Relaxed structures from a DFT study of FeCp2 adsorbed on hydroxylated α-Al2O3(0001), with 15.3 bridging OH per nm²

They can include metastable forms and reference structures, such as a clean host or a free molecule. Learned potentials proposed many of the starting structures, and made any amorphous part.

The free adsorbate (C10FeH10), relaxed in r2SCAN+rVV10:
21
C10FeH10
Fe 0 0 0
C -0.967 0.138 -1.778
C 0.421 -0.124 -1.98
C 1.163 0.934 -1.375
C 0.233 1.85 -0.798
C -1.083 1.358 -1.047
H -1.784 -0.491 -2.095
H 0.838 -0.986 -2.478
H 2.238 1.012 -1.333
H 0.482 2.742 -0.244
H -2.003 1.813 -0.714
C -0.983 -0.294 1.75
C 0.339 0.185 1.991
C 1.257 -0.74 1.41
C 0.502 -1.791 0.809
C -0.882 -1.516 1.019
H -1.898 0.196 2.042
H 0.599 1.102 2.498
H 2.332 -0.646 1.399
H 0.906 -2.631 0.264
H -1.709 -2.111 0.662

A slab (Al49C10FeH31O84), relaxed in r2SCAN+rVV10 with the first 35 atoms held:
175
Lattice="12.5758 0 0 -6.2879 10.891 0 0 0 28" pbc="T T F"
Al 0.001 0 5
Al 8.085 1.556 5
Al 3.594 3.112 5
Al -0.897 4.668 5
Al 7.187 6.224 5
Al 2.696 7.78 5
Al -1.796 9.335 5
O 11.002 0.59 5.137
O 1.299 1.069 5.137
O 3.871 1.453 5.137
O 6.511 2.146 5.137
O 9.383 2.625 5.137
O -0.621 3.009 5.137
O 2.019 3.702 5.137
O 4.892 4.181 5.137
O 7.464 4.565 5.137
O -2.472 5.258 5.137
O 0.401 5.737 5.137
O 2.972 6.121 5.137
O 5.612 6.814 5.137
O -4.091 7.293 5.137
O -1.519 7.677 5.137
O 1.121 8.369 5.137
O 3.994 8.848 5.137
O 6.565 9.233 5.137
O -3.37 9.925 5.137
O -0.498 10.404 5.137
O 2.074 10.789 5.137
Al 5.391 1.038 6.002
Al 0.899 2.594 6.002
Al 8.984 4.149 6.002
Al 4.492 5.705 6.002
Al 0.001 7.261 6.002
Al -4.49 8.817 6.002
Al 3.594 10.373 6.002
Al 2.696 0.519 6.281
Al 10.78 2.075 6.281
Al 6.289 3.631 6.282
Al 1.797 5.187 6.282
Al -2.694 6.742 6.281
Al 5.39 8.298 6.281
Al 0.899 9.854 6.281
O 4.275 0.066 7.281
O 6.789 0.559 7.278
O 9.597 0.933 7.279
O -0.217 1.622 7.28
O 2.298 2.116 7.278
O 5.107 2.489 7.279
O 7.868 3.178 7.281
O 10.382 3.671 7.278
O 0.615 4.045 7.28
O 3.377 4.733 7.282
O 5.89 5.227 7.279
O 8.699 5.601 7.279
O -1.114 6.289 7.281
O 1.399 6.782 7.279
O 4.208 7.156 7.28
O 6.97 7.845 7.281
O -3.092 8.339 7.279
O -0.283 8.712 7.279
O 2.479 9.4 7.281
O 4.992 9.894 7.278
O -4.774 10.268 7.278
Al 0.001 -0.001 8.148
Al 8.086 1.555 8.151
Al 3.595 3.11 8.153
Al -0.897 4.667 8.152
Al 7.188 6.223 8.151
Al 2.696 7.778 8.152
Al -1.795 9.334 8.15
Al 5.387 1.038 8.612
Al 0.896 2.595 8.611
Al 8.981 4.151 8.612
Al 4.489 5.706 8.612
Al -0.002 7.261 8.613
Al -4.492 8.818 8.611
Al 3.59 10.373 8.611
O 8.361 0.121 9.466
O 11.183 0.476 9.467
O 1.114 0.965 9.463
O 3.869 1.677 9.464
O 6.694 2.034 9.468
O 9.196 2.521 9.466
O -0.624 3.234 9.462
O 2.202 3.588 9.473
O 4.706 4.077 9.468
O 7.462 4.789 9.464
O -2.289 5.146 9.468
O 0.215 5.632 9.468
O 2.971 6.345 9.466
O 5.795 6.702 9.47
O 8.299 7.187 9.466
O -1.522 7.9 9.463
O 1.306 8.257 9.469
O 3.807 8.745 9.467
O 6.564 9.456 9.463
O -3.189 9.815 9.471
O -0.683 10.298 9.465
Al 2.694 0.519 10.391
Al 10.778 2.074 10.385
Al 6.291 3.63 10.388
Al 1.798 5.185 10.392
Al -2.693 6.741 10.393
Al 5.389 8.298 10.384
Al 0.901 9.852 10.389
Al 12.555 0.021 10.715
Al 8.062 1.575 10.723
Al 3.575 3.134 10.725
Al -0.921 4.689 10.724
Al 7.166 6.243 10.723
Al 2.674 7.799 10.724
Al -1.815 9.352 10.718
O 6.935 0.443 11.609
H 4.841 0.6 11.633
O 9.602 1.102 11.577
O -0.423 1.55 11.604
O 2.462 1.998 11.623
H 0.319 2.178 11.617
O 5.117 2.657 11.569
O 7.664 3.098 11.628
O -2.047 3.556 11.611
H 8.418 3.711 11.649
O 0.62 4.208 11.573
O 3.172 4.654 11.631
O 6.042 5.114 11.613
O 8.705 5.77 11.57
O -1.324 6.209 11.628
O 1.55 6.666 11.613
O 4.217 7.328 11.573
O 6.773 7.774 11.621
O -2.95 8.23 11.602
H 7.531 8.385 11.61
O -0.276 8.876 11.566
O 2.272 9.32 11.631
O 5.153 9.779 11.622
O -4.774 10.454 11.582
O -2.205 10.881 11.619
H 3.924 5.27 11.655
H -0.575 6.829 11.655
H 3.022 9.938 11.66
H 7.323 0.16 12.44
H 2.884 1.682 12.427
H -1.657 3.279 12.445
H 6.438 4.828 12.439
H 1.941 6.383 12.442
H 5.588 9.474 12.424
H 9.747 1.4 12.475
H 5.285 2.914 12.475
H 0.773 4.476 12.48
H 8.884 6.009 12.48
H 4.37 7.61 12.475
H -2.61 7.972 12.462
H -0.108 9.11 12.478
H -4.685 10.737 12.496
H -2.946 10.243 13.623
H 1.166 2.019 13.714
H 11.691 0.312 13.837
H 7.533 8.544 13.796
C -3.41 9.892 14.537
C 0.758 1.599 14.621
C -4.516 8.989 14.628
C -0.339 0.688 14.69
Fe -4.963 10.757 15.554
C -3.023 10.244 15.864
C 1.204 1.855 15.951
C -4.805 8.786 16.011
H 4.054 0.039 16.132
C 12.005 0.383 16.064
H 2.034 2.485 16.233
H 6.973 8.177 16.409
H 4.971 10.594 16.446
C 0.38 1.107 16.844
C -3.881 9.559 16.775
H 0.48 1.068 17.918
H -3.859 9.639 17.851

A slab (Al49C10FeH31O84), relaxed in r2SCAN+rVV10 with the first 35 atoms held:
175
Lattice="12.5758 0 0 -6.2879 10.891 0 0 0 28" pbc="T T F"
Al 0.001 0 5
Al 8.085 1.556 5
Al 3.594 3.112 5
Al -0.897 4.668 5
Al 7.187 6.224 5
Al 2.696 7.78 5
Al -1.796 9.335 5
O 11.002 0.59 5.137
O 1.299 1.069 5.137
O 3.871 1.453 5.137
O 6.511 2.146 5.137
O 9.383 2.625 5.137
O -0.621 3.009 5.137
O 2.019 3.702 5.137
O 4.892 4.181 5.137
O 7.464 4.565 5.137
O -2.472 5.258 5.137
O 0.401 5.737 5.137
O 2.972 6.121 5.137
O 5.612 6.814 5.137
O -4.091 7.293 5.137
O -1.519 7.677 5.137
O 1.121 8.369 5.137
O 3.994 8.848 5.137
O 6.565 9.233 5.137
O -3.37 9.925 5.137
O -0.498 10.404 5.137
O 2.074 10.789 5.137
Al 5.391 1.038 6.002
Al 0.899 2.594 6.002
Al 8.984 4.149 6.002
Al 4.492 5.705 6.002
Al 0.001 7.261 6.002
Al -4.49 8.817 6.002
Al 3.594 10.373 6.002
Al 2.696 0.519 6.281
Al 10.78 2.075 6.281
Al 6.289 3.631 6.281
Al 1.797 5.187 6.281
Al -2.694 6.742 6.28
Al 5.39 8.299 6.281
Al 0.899 9.854 6.28
O 4.276 0.066 7.28
O 6.789 0.56 7.278
O 9.598 0.933 7.279
O -0.216 1.621 7.281
O 2.298 2.115 7.279
O 5.106 2.489 7.28
O 7.868 3.177 7.282
O 10.382 3.67 7.277
O 0.615 4.044 7.278
O 3.377 4.733 7.281
O 5.891 5.227 7.279
O 8.699 5.601 7.278
O -1.115 6.289 7.28
O 1.4 6.783 7.279
O 4.208 7.156 7.28
O 6.97 7.845 7.28
O -3.092 8.339 7.277
O -0.282 8.713 7.277
O 2.478 9.401 7.281
O 4.992 9.894 7.278
O -4.775 10.268 7.279
Al -0.897 4.666 8.149
Al 7.188 6.223 8.15
Al -1.794 9.335 8.147
Al 8.086 1.554 8.152
Al 3.594 3.111 8.152
Al 2.697 7.778 8.152
Al -6.287 10.889 8.151
Al 5.388 1.04 8.612
Al 0.897 2.593 8.612
Al 8.98 4.149 8.611
Al 4.489 5.706 8.613
Al -0.001 7.261 8.61
Al -4.493 8.819 8.611
Al 3.591 10.374 8.612
O 8.361 0.122 9.464
O 11.186 0.478 9.468
O 1.113 0.963 9.467
O 3.869 1.677 9.465
O 6.695 2.035 9.47
O 9.197 2.521 9.467
O -0.623 3.231 9.462
O 2.203 3.59 9.469
O 4.706 4.077 9.467
O 7.464 4.79 9.467
O -2.292 5.143 9.467
O 0.217 5.629 9.46
O 2.97 6.345 9.465
O 5.796 6.702 9.468
O 8.3 7.189 9.464
O -1.519 7.902 9.459
O 1.302 8.257 9.472
O 3.806 8.744 9.466
O 6.563 9.455 9.463
O -3.186 9.815 9.467
O -0.682 10.302 9.464
Al 2.695 0.518 10.391
Al 10.781 2.073 10.387
Al 6.289 3.631 10.39
Al 1.798 5.184 10.39
Al -2.692 6.741 10.386
Al 5.389 8.297 10.387
Al 0.902 9.855 10.388
Al 12.554 0.02 10.723
Al 8.064 1.58 10.724
Al 3.571 3.132 10.724
Al -0.918 4.684 10.716
Al 7.167 6.244 10.719
Al 2.673 7.799 10.725
Al -1.816 9.352 10.712
O 6.943 0.445 11.616
H 4.824 0.607 11.643
O 9.605 1.102 11.569
O -0.422 1.542 11.626
O 2.443 1.999 11.606
O 5.113 2.656 11.569
O 7.662 3.1 11.63
O -2.041 3.557 11.617
O 0.619 4.215 11.571
O 3.17 4.654 11.628
O 6.042 5.115 11.612
O 8.703 5.78 11.587
O -1.313 6.213 11.597
O 1.546 6.668 11.612
H -0.56 6.828 11.609
O 4.215 7.324 11.569
O 6.77 7.771 11.623
O -2.934 8.221 11.604
H 7.514 8.399 11.614
O -0.279 8.891 11.579
O 2.275 9.323 11.628
O 5.141 9.779 11.609
H 3.031 9.934 11.648
O -4.769 10.433 11.571
O -2.212 10.877 11.623
H 0.332 2.155 11.651
H 8.415 3.715 11.661
H 3.922 5.269 11.652
H 7.356 0.157 12.434
H -1.629 3.262 12.433
H 6.442 4.829 12.437
H 1.93 6.383 12.444
H -2.56 7.951 12.45
H 5.528 9.504 12.444
H 9.775 1.361 12.474
H 2.807 1.727 12.451
H 5.279 2.913 12.476
H 0.77 4.48 12.478
H 8.836 6.114 12.476
H 4.377 7.583 12.476
H -0.161 9.224 12.469
H -4.621 10.666 12.488
H -2.673 9.867 13.648
H -0.288 7.391 13.701
H -4.603 7.978 13.777
H -2.178 5.513 13.867
C -0.737 7.038 14.616
C -4.1 8.431 14.62
C -3.083 9.435 14.552
C -1.751 6.037 14.709
Fe -2.397 7.787 15.554
C -0.426 7.474 15.938
C -2.707 9.766 15.887
C -4.346 8.146 15.996
C -2.065 5.855 16.088
H 0.285 8.242 16.202
H -1.943 10.473 16.173
H 7.534 7.414 16.377
H -2.811 5.184 16.487
C -1.244 6.741 16.849
C -3.488 8.973 16.78
H -1.264 6.861 17.921
H -3.416 8.972 17.857

A slab (Al49C10FeH31O84), relaxed in r2SCAN+rVV10 with the first 35 atoms held:
175
Lattice="12.5758 0 0 -6.2879 10.891 0 0 0 28" pbc="T T F"
Al 0.001 0 5
Al 8.085 1.556 5
Al 3.594 3.112 5
Al -0.897 4.668 5
Al 7.187 6.224 5
Al 2.696 7.78 5
Al -1.796 9.335 5
O 11.002 0.59 5.137
O 1.299 1.069 5.137
O 3.871 1.453 5.137
O 6.511 2.146 5.137
O 9.383 2.625 5.137
O -0.621 3.009 5.137
O 2.019 3.702 5.137
O 4.892 4.181 5.137
O 7.464 4.565 5.137
O -2.472 5.258 5.137
O 0.401 5.737 5.137
O 2.972 6.121 5.137
O 5.612 6.814 5.137
O -4.091 7.293 5.137
O -1.519 7.677 5.137
O 1.121 8.369 5.137
O 3.994 8.848 5.137
O 6.565 9.233 5.137
O -3.37 9.925 5.137
O -0.498 10.404 5.137
O 2.074 10.789 5.137
Al 5.391 1.038 6.002
Al 0.899 2.594 6.002
Al 8.984 4.149 6.002
Al 4.492 5.705 6.002
Al 0.001 7.261 6.002
Al -4.49 8.817 6.002
Al 3.594 10.373 6.002
Al 2.696 0.519 6.28
Al 10.778 2.077 6.281
Al 6.29 3.631 6.282
Al 1.797 5.186 6.281
Al -2.694 6.742 6.282
Al 5.39 8.297 6.281
Al 0.899 9.855 6.281
O 4.276 0.064 7.279
O 6.792 0.558 7.279
O 9.597 0.932 7.28
O -0.217 1.623 7.279
O 2.298 2.114 7.275
O 5.109 2.487 7.278
O 7.868 3.179 7.28
O 10.382 3.673 7.277
O 0.616 4.045 7.278
O 3.379 4.731 7.281
O 5.891 5.228 7.279
O 8.698 5.603 7.279
O -1.114 6.289 7.281
O 1.399 6.781 7.277
O 4.207 7.156 7.279
O 6.968 7.847 7.284
O -3.094 8.338 7.278
O -0.283 8.711 7.278
O 2.478 9.399 7.279
O 4.991 9.894 7.28
O -4.778 10.267 7.28
Al -0.002 0.003 8.145
Al 3.598 3.106 8.15
Al 2.694 7.777 8.145
Al -1.795 9.333 8.148
Al 8.086 1.559 8.158
Al -0.898 4.667 8.155
Al 7.188 6.222 8.155
Al 5.396 1.036 8.612
Al 0.897 2.598 8.607
Al 8.98 4.154 8.615
Al 4.491 5.698 8.611
Al -0.006 7.258 8.611
Al -4.498 8.819 8.612
Al 3.59 10.375 8.608
O 8.367 0.107 9.47
O 11.182 0.486 9.471
O 1.119 0.964 9.454
O 3.873 1.672 9.459
O 6.704 2.024 9.47
O 9.197 2.521 9.459
O -0.619 3.242 9.456
O 2.208 3.582 9.464
O 4.713 4.069 9.466
O 7.461 4.794 9.466
O -2.288 5.154 9.467
O 0.216 5.631 9.469
O 2.967 6.333 9.46
O 5.791 6.703 9.467
O 8.291 7.194 9.471
O -1.522 7.901 9.465
O 1.298 8.248 9.469
O 3.8 8.741 9.467
O 6.554 9.463 9.473
O -3.19 9.813 9.465
O -0.68 10.296 9.466
Al 2.698 0.516 10.381
Al 10.784 2.111 10.392
Al 6.304 3.62 10.391
Al 1.797 5.165 10.388
Al -2.699 6.745 10.393
Al 5.379 8.299 10.375
Al 0.903 9.847 10.395
Al -0.008 0.043 10.706
Al 8.1 1.555 10.735
Al 3.583 3.124 10.72
Al -0.916 4.701 10.735
Al 7.155 6.254 10.73
Al 2.656 7.754 10.709
Al -1.816 9.353 10.714
O 6.971 0.43 11.613
H 4.814 0.626 11.597
O 9.642 1.216 11.632
O -0.402 1.56 11.602
O 2.454 1.994 11.604
H 0.343 2.183 11.637
O 5.122 2.646 11.566
O 7.675 3.09 11.615
O -2.063 3.588 11.579
H 8.44 3.691 11.649
O 0.625 4.198 11.562
O 3.177 4.642 11.625
O 6.037 5.11 11.612
H 3.938 5.246 11.645
O 8.695 5.788 11.574
O -1.323 6.222 11.632
O 1.542 6.638 11.612
O 4.213 7.337 11.557
O 6.736 7.792 11.623
O -2.946 8.235 11.609
O -0.283 8.891 11.589
O 2.258 9.261 11.63
O 5.079 9.846 11.615
O -4.778 10.435 11.571
O -2.212 10.883 11.611
H -0.575 6.842 11.663
H 7.491 8.404 11.652
H 3.094 9.739 11.662
H 10.079 0.375 11.8
H 2.836 1.725 12.443
H -1.827 3.222 12.434
H 6.413 4.827 12.448
H 1.933 6.355 12.442
H -2.554 7.95 12.438
H 7.306 0.197 12.486
H 5.268 2.861 12.488
H 0.795 4.421 12.476
H 8.873 6.023 12.484
H 4.393 7.512 12.48
H -0.167 9.23 12.478
H 5.442 9.564 12.46
H -4.625 10.721 12.471
H 5.119 0.204 13.688
H 7 2.156 13.7
H 9.4 0.021 13.9
H 1.409 8.835 13.853
C 5.536 0.683 14.562
C 6.51 1.732 14.568
C 1.732 9.354 14.742
C 2.665 10.436 14.761
Fe 7.194 0.121 15.61
C 5.201 0.384 15.917
C 6.768 2.077 15.929
C 1.344 9.084 16.087
C 2.858 10.826 16.12
H -1.776 10.511 16.245
H 7.48 2.813 16.271
H 0.631 8.337 16.403
H 9.771 0.745 16.463
C 5.961 1.245 16.762
C 2.043 9.99 16.94
H 5.953 1.245 17.841
H 1.946 10.054 18.013
